Relaxed surfaces of Ba2IrO3 (Immm)

Miller indices refer to the conventional cell with roughly a = 3.9 Å, b = 4.1 Å, c = 13.6 Å. A slab's termination, or an adsorbate's site, needn't be the most stable one. Unless it was free, the lattice is the bulk crystal's, which may come from another functional.

A (001) slab with O added as an adsorbate (16 Ba, 8 Ir and 25 O atoms), relaxed in RPBE with the first 24 atoms held:
49
Lattice="0 8.2046 0 -7.8716 -4.1023 0 0 0 26.8527" pbc="T T F"
O -3.936 0 6.654
O 0 0 6.654
O -3.936 4.102 6.654
O 0 4.102 6.654
Ba -5.904 -2.051 6.77
Ba -5.904 2.051 6.77
Ba -1.968 2.051 6.77
Ba -1.968 6.153 6.77
O -5.904 0 8.749
O -1.968 0 8.749
O -5.904 4.102 8.749
O -1.968 4.102 8.749
Ir -3.936 0 8.759
Ir 0 0 8.759
Ir -3.936 4.102 8.759
Ir 0 4.102 8.759
Ba -5.904 -2.051 10.765
Ba -5.904 2.051 10.765
Ba -1.968 2.051 10.765
Ba -1.968 6.153 10.765
O -3.936 0 10.894
O 0 0 10.894
O -3.936 4.102 10.894
O 0 4.102 10.894
O -5.903 -2.079 13.438
O -5.903 2.078 13.437
O -1.967 2.05 13.453
O -1.967 6.152 13.453
Ba -3.91 0 13.574
Ba -0.026 4.101 13.574
Ba -0.003 -0.001 13.667
Ba -3.933 4.103 13.667
Ir -5.903 -1.972 15.566
O -3.93 -1.977 15.575
Ir -5.903 1.97 15.564
O -3.931 1.975 15.574
Ir -1.968 2.05 15.611
O -0.005 2.126 15.575
O -0.004 6.077 15.574
Ir -1.967 6.153 15.611
O -5.903 -1.745 17.527
O -5.903 1.74 17.526
Ba -3.85 -0.001 17.707
O -1.968 2.051 17.651
Ba -0.084 4.102 17.707
O -1.967 6.153 17.651
Ba -7.705 4.104 18.098
Ba -4.101 4.103 18.098
O -5.904 4.101 19.545

A (001) slab with O added as an adsorbate (16 Ba, 8 Ir and 25 O atoms), relaxed in RPBE with the first 24 atoms held:
49
Lattice="0 8.2046 0 -7.8716 -4.1023 0 0 0 26.8527" pbc="T T F"
O -3.936 0 6.654
O 0 0 6.654
O -3.936 4.102 6.654
O 0 4.102 6.654
Ba -5.904 -2.051 6.77
Ba -5.904 2.051 6.77
Ba -1.968 2.051 6.77
Ba -1.968 6.153 6.77
O -5.904 0 8.749
O -1.968 0 8.749
O -5.904 4.102 8.749
O -1.968 4.102 8.749
Ir -3.936 0 8.759
Ir 0 0 8.759
Ir -3.936 4.102 8.759
Ir 0 4.102 8.759
Ba -5.904 -2.051 10.765
Ba -5.904 2.051 10.765
Ba -1.968 2.051 10.765
Ba -1.968 6.153 10.765
O -3.936 0 10.894
O 0 0 10.894
O -3.936 4.102 10.894
O 0 4.102 10.894
O -5.95 -2.054 13.442
O -1.922 2.047 13.44
O -5.951 2.054 13.442
O -1.921 6.157 13.441
Ba -3.925 0 13.577
Ba -3.947 4.102 13.576
Ba 0 0.001 13.695
Ba 0 4.102 13.65
O -3.936 -2.051 15.445
O -3.936 2.05 15.445
Ir -5.924 -2.018 15.575
Ir -5.925 2.018 15.575
Ir -1.947 2.084 15.573
Ir -1.948 6.12 15.573
O 0 2.093 15.675
O 0 6.113 15.676
O -5.692 -1.959 17.574
Ba -3.794 0 17.604
O -5.692 1.959 17.573
O -2.182 2.146 17.573
Ba -4.07 4.101 17.596
O -2.183 6.06 17.573
Ba -0.003 2.07 18.844
Ba -0.004 6.118 18.846
O -0.024 -0.009 19.771

A (001) slab with O2H added as an adsorbate (16 Ba, 1 H, 8 Ir and 26 O atoms), relaxed in RPBE with the first 24 atoms held:
51
Lattice="0 8.2046 0 -7.8716 -4.1023 0 0 0 26.8527" pbc="T T F"
O -3.936 0 6.654
O 0 0 6.654
O -3.936 4.102 6.654
O 0 4.102 6.654
Ba -5.904 -2.051 6.77
Ba -5.904 2.051 6.77
Ba -1.968 2.051 6.77
Ba -1.968 6.153 6.77
O -5.904 0 8.749
O -1.968 0 8.749
O -5.904 4.102 8.749
O -1.968 4.102 8.749
Ir -3.936 0 8.759
Ir 0 0 8.759
Ir -3.936 4.102 8.759
Ir 0 4.102 8.759
Ba -5.904 -2.051 10.765
Ba -5.904 2.051 10.765
Ba -1.968 2.051 10.765
Ba -1.968 6.153 10.765
O -3.936 0 10.894
O 0 0 10.894
O -3.936 4.102 10.894
O 0 4.102 10.894
O -1.964 6.165 13.418
O -5.916 -2.061 13.451
O -5.901 2.047 13.456
O -1.96 2.018 13.451
Ba -7.862 -0.002 13.584
Ba -3.93 -0.004 13.623
Ba -0.004 0.001 13.641
Ba -3.949 4.105 13.585
Ir -5.907 -2.039 15.603
O -7.867 2 15.591
Ir -5.903 2.042 15.604
O -3.941 2.084 15.588
Ir -1.975 2.104 15.583
O -0.005 2.093 15.622
O -3.935 6.131 15.573
Ir -1.962 6.108 15.564
O -2.043 2.317 17.629
O -1.965 5.991 17.589
O -5.871 -1.998 17.656
Ba -7.818 -0.043 17.695
O -5.903 2.031 17.674
Ba -3.965 4.168 17.674
Ba -3.824 0.026 17.834
Ba -0.034 8.075 17.921
H -1.643 1.836 19.17
O -1.901 -0.004 19.657
O -1.315 1.338 19.981

A (001) slab (16 Ba, 8 Ir and 24 O atoms), relaxed in RPBE with the first 24 atoms held:
48
Lattice="0 8.2046 0 -7.8716 -4.1023 0 0 0 26.8527" pbc="T T F"
O -3.936 0 6.654
O 0 0 6.654
O -3.936 4.102 6.654
O 0 4.102 6.654
Ba -5.904 -2.051 6.77
Ba -5.904 2.051 6.77
Ba -1.968 2.051 6.77
Ba -1.968 6.153 6.77
O -5.904 0 8.749
O -1.968 0 8.749
O -5.904 4.102 8.749
O -1.968 4.102 8.749
Ir -3.936 0 8.759
Ir 0 0 8.759
Ir -3.936 4.102 8.759
Ir 0 4.102 8.759
Ba -5.904 -2.051 10.765
Ba -5.904 2.051 10.765
Ba -1.968 2.051 10.765
Ba -1.968 6.153 10.765
O -3.936 0 10.894
O 0 0 10.894
O -3.936 4.102 10.894
O 0 4.102 10.894
O -5.903 -2.051 13.457
O -5.903 2.051 13.458
O -1.969 2.052 13.457
O -1.968 6.153 13.457
Ba -3.935 -0.001 13.587
Ba -3.935 4.102 13.588
Ba 0 4.1 13.588
Ba 0.001 8.203 13.587
Ir -5.904 -2.053 15.593
O -3.936 -2.051 15.604
Ir -5.903 2.05 15.593
O -3.935 2.049 15.605
Ir -1.967 2.049 15.593
O 0 2.047 15.601
Ir -1.968 6.153 15.593
O 0 6.152 15.603
Ba -7.869 -4.1 17.58
Ba -3.934 -0.006 17.58
Ba -3.934 4.096 17.579
Ba 0.001 4.105 17.578
O -5.904 -2.055 17.696
O -5.903 2.048 17.697
O -1.965 2.046 17.695
O -1.967 6.15 17.697

A (001) slab (4 Ba, 2 Ir and 6 O atoms), relaxed in r2SCAN:
12
Lattice="3.8872 0 0 0 4.0206 0 0 0 26.6726" pbc="T T F"
O 0 0 7.903
Ba 1.944 2.01 8.009
Ir 0 0 9.975
O 1.944 0 9.964
Ba 1.944 2.01 11.949
O 0 0 12.074
O 1.944 2.01 14.599
Ba 0 0 14.724
O 0 2.01 16.709
Ir 1.944 2.01 16.698
Ba 0 0 18.663
O 1.944 2.01 18.77

A (001) slab with Ba2O2 beyond the crystal's formula (4 Ba, 1 Ir and 5 O atoms), relaxed in r2SCAN:
10
Lattice="3.8872 0 0 0 4.0206 0 0 0 25.2783" pbc="T T F"
Ba 0 0 7.974
O 1.944 2.01 8.097
O 0 0 10.542
Ba 1.944 2.01 10.699
Ir 0 0 12.639
O 1.944 0 12.639
Ba 1.944 2.01 14.579
O 0 0 14.737
O 1.944 2.01 17.181
Ba 0 0 17.304

A (001) slab with O added as an adsorbate (8 Ba, 4 Ir and 13 O atoms), relaxed in RPBE with the first 16 atoms held:
25
Lattice="3.9358 4.1023 0 -3.9358 4.1023 0 0 0 26.8527" pbc="T T F"
O 0 0 6.655
O 0 4.102 6.655
Ba -1.968 2.051 6.771
Ba 1.968 2.051 6.771
O -1.968 4.102 8.75
O 1.968 4.102 8.75
Ir 0 0 8.759
Ir 0 4.102 8.759
Ba -1.968 2.051 10.765
Ba 1.968 2.051 10.765
O 0 0 10.895
O 0 4.102 10.895
O -1.968 2.051 13.458
O 1.968 2.051 13.458
Ba 0 0 13.588
Ba 0 4.102 13.588
Ir -1.968 6.149 15.543
O -0.006 2.037 15.583
O 0.006 6.139 15.583
Ir 1.968 6.137 15.587
O -1.968 5.742 17.583
O 1.968 6.123 17.649
Ba 0.037 3.958 17.698
Ba -0.037 8.061 17.698
O 1.968 2.61 18.814

A (001) slab with O added as an adsorbate (8 Ba, 4 Ir and 13 O atoms), relaxed in RPBE with the first 16 atoms held:
25
Lattice="3.9358 4.1023 0 -3.9358 4.1023 0 0 0 26.8527" pbc="T T F"
O 0 0 6.655
O 0 4.102 6.655
Ba -1.968 2.051 6.771
Ba 1.968 2.051 6.771
O -1.968 4.102 8.75
O 1.968 4.102 8.75
Ir 0 0 8.759
Ir 0 4.102 8.759
Ba -1.968 2.051 10.765
Ba 1.968 2.051 10.765
O 0 0 10.895
O 0 4.102 10.895
O -1.968 2.051 13.458
O 1.968 2.051 13.458
Ba 0 0 13.588
Ba 0 4.102 13.588
O -0.002 2.05 15.528
O 0.002 6.152 15.528
Ir -1.968 2.062 15.578
Ir -1.968 6.135 15.57
O -1.968 2.17 17.509
O -1.968 5.979 17.485
Ba 0.102 4.094 18.175
Ba 3.834 4.094 18.175
O 1.968 3.991 19.546

A (001) slab with Cl added as an adsorbate (8 Ba, 1 Cl, 4 Ir and 12 O atoms), relaxed in RPBE with the first 16 atoms held:
25
Lattice="3.9358 4.1023 0 -3.9358 4.1023 0 0 0 26.8527" pbc="T T F"
O 0 0 6.655
O 0 4.102 6.655
Ba -1.968 2.051 6.771
Ba 1.968 2.051 6.771
O -1.968 4.102 8.75
O 1.968 4.102 8.75
Ir 0 0 8.759
Ir 0 4.102 8.759
Ba -1.968 2.051 10.765
Ba 1.968 2.051 10.765
O 0 0 10.895
O 0 4.102 10.895
O -1.968 2.051 13.458
O 1.968 2.051 13.458
Ba 0 0 13.588
Ba 0 4.102 13.588
Ir -1.968 2.074 15.595
O 0 2.055 15.582
Ir -1.968 6.133 15.595
O 0 6.152 15.582
O -1.968 2.157 17.589
O -1.968 6.057 17.588
Ba 0.059 4.105 17.99
Ba 3.879 4.105 17.993
Cl 1.968 4.11 20.322

A (001) slab with Cl added as an adsorbate (8 Ba, 1 Cl, 4 Ir and 12 O atoms), relaxed in RPBE with the first 16 atoms held:
25
Lattice="3.9358 4.1023 0 -3.9358 4.1023 0 0 0 26.8527" pbc="T T F"
O 0 0 6.655
O 0 4.102 6.655
Ba -1.968 2.051 6.771
Ba 1.968 2.051 6.771
O -1.968 4.102 8.75
O 1.968 4.102 8.75
Ir 0 0 8.759
Ir 0 4.102 8.759
Ba -1.968 2.051 10.765
Ba 1.968 2.051 10.765
O 0 0 10.895
O 0 4.102 10.895
O -1.968 2.051 13.458
O 1.968 2.051 13.458
Ba 0 0 13.588
Ba 0 4.102 13.588
Ir -1.968 2.051 15.561
O 0.002 2.051 15.586
Ir 1.968 2.051 15.625
O -0.002 6.153 15.586
O -1.968 2.051 17.495
O 1.968 2.051 17.696
Ba 0 0 18.115
Ba 0 4.102 18.115
Cl -1.968 2.051 20.318

A (001) slab with Cl added as an adsorbate (8 Ba, 1 Cl, 4 Ir and 12 O atoms), relaxed in RPBE with the first 16 atoms held:
25
Lattice="3.9358 4.1023 0 -3.9358 4.1023 0 0 0 26.8527" pbc="T T F"
O 0 0 6.655
O 0 4.102 6.655
Ba -1.968 2.051 6.771
Ba 1.968 2.051 6.771
O -1.968 4.102 8.75
O 1.968 4.102 8.75
Ir 0 0 8.759
Ir 0 4.102 8.759
Ba -1.968 2.051 10.765
Ba 1.968 2.051 10.765
O 0 0 10.895
O 0 4.102 10.895
O -1.968 2.051 13.458
O 1.968 2.051 13.458
Ba 0 0 13.588
Ba 0 4.102 13.588
Ir -1.968 2.051 15.594
O 0 2.073 15.575
Ir 1.968 2.051 15.594
O 0 6.131 15.575
O -1.968 2.051 17.598
O 1.968 2.051 17.598
Ba 0 0 17.77
Ba 0 4.102 18.223
Cl 0 0 20.569
